Relaxed surfaces of Lu2Te3 (Fddd)

Miller indices refer to the conventional cell with roughly a = 12.2 Å, b = 8.7 Å, c = 25.8 Å. A slab's termination, or an adsorbate's site, needn't be the most stable one. Unless it was free, the lattice is the bulk crystal's, which may come from another functional.

A (001) slab (8 Lu and 12 Te atoms), relaxed in r2SCAN:
20
Lattice="7.4196 0 0 -2.4548 7.0017 0 0 0 25.8923" pbc="T T F"
Te 4.192 3.613 7.512
Te -0.455 6.89 7.512
Lu 1.869 5.251 8.05
Lu 3.096 1.75 9.61
Lu -1.841 5.251 9.613
Te 5.627 0.065 9.864
Te 0.565 3.436 9.864
Te 4.316 3.502 11.802
Te -0.579 7.001 11.802
Lu 1.869 5.251 12.004
Lu 3.096 1.75 13.889
Te 5.543 0.001 14.09
Te 0.649 3.5 14.09
Te 4.399 3.566 16.029
Te -0.662 6.936 16.029
Lu -0.614 1.75 16.279
Lu 1.869 5.251 16.282
Lu 3.096 1.75 17.842
Te 5.419 0.112 18.38
Te 0.773 3.389 18.38

A (001) slab with CO added as an adsorbate (1 C, 8 Lu, 1 O and 12 Te atoms), relaxed in r2SCAN with the first 13 atoms held:
22
Lattice="7.4196 0 0 -2.4548 7.0017 0 0 0 25.8923" pbc="T T F"
Te 4.192 3.613 6.262
Te -0.455 6.89 6.262
Lu 1.869 5.251 6.8
Lu 3.096 1.75 8.36
Lu -1.841 5.251 8.363
Te 5.627 0.065 8.614
Te 0.565 3.436 8.614
Te 4.316 3.502 10.552
Te -0.579 7.001 10.552
Lu 1.869 5.251 10.754
Lu 3.096 1.75 12.639
Te 5.543 0.001 12.84
Te 0.649 3.5 12.84
Te 4.41 3.581 14.776
Te -0.662 6.938 14.786
Lu -0.591 1.745 15.018
Lu 1.854 5.269 15.022
Lu 3.128 1.793 16.615
Te 5.447 0.1 17.12
Te 0.751 3.41 17.121
C 4.014 3.065 18.566
O 4.441 3.674 19.411

A (001) slab with CO added as an adsorbate (1 C, 8 Lu, 1 O and 12 Te atoms), relaxed in r2SCAN with the first 13 atoms held:
22
Lattice="7.4196 0 0 -2.4548 7.0017 0 0 0 25.8923" pbc="T T F"
Te 4.192 3.613 6.262
Te -0.455 6.89 6.262
Lu 1.869 5.251 6.8
Lu 3.096 1.75 8.36
Lu -1.841 5.251 8.363
Te 5.627 0.065 8.614
Te 0.565 3.436 8.614
Te 4.316 3.502 10.552
Te -0.579 7.001 10.552
Lu 1.869 5.251 10.754
Lu 3.096 1.75 12.639
Te 5.543 0.001 12.84
Te 0.649 3.5 12.84
Te 4.369 3.523 14.837
Te -0.67 6.926 14.759
Lu 6.786 1.753 15.015
Lu 1.881 5.234 15.02
Lu 3.039 1.671 16.66
Te 5.452 0.094 17.114
Te 0.743 3.413 17.113
O 2.061 0.278 18.569
C -0.947 6.494 19.171
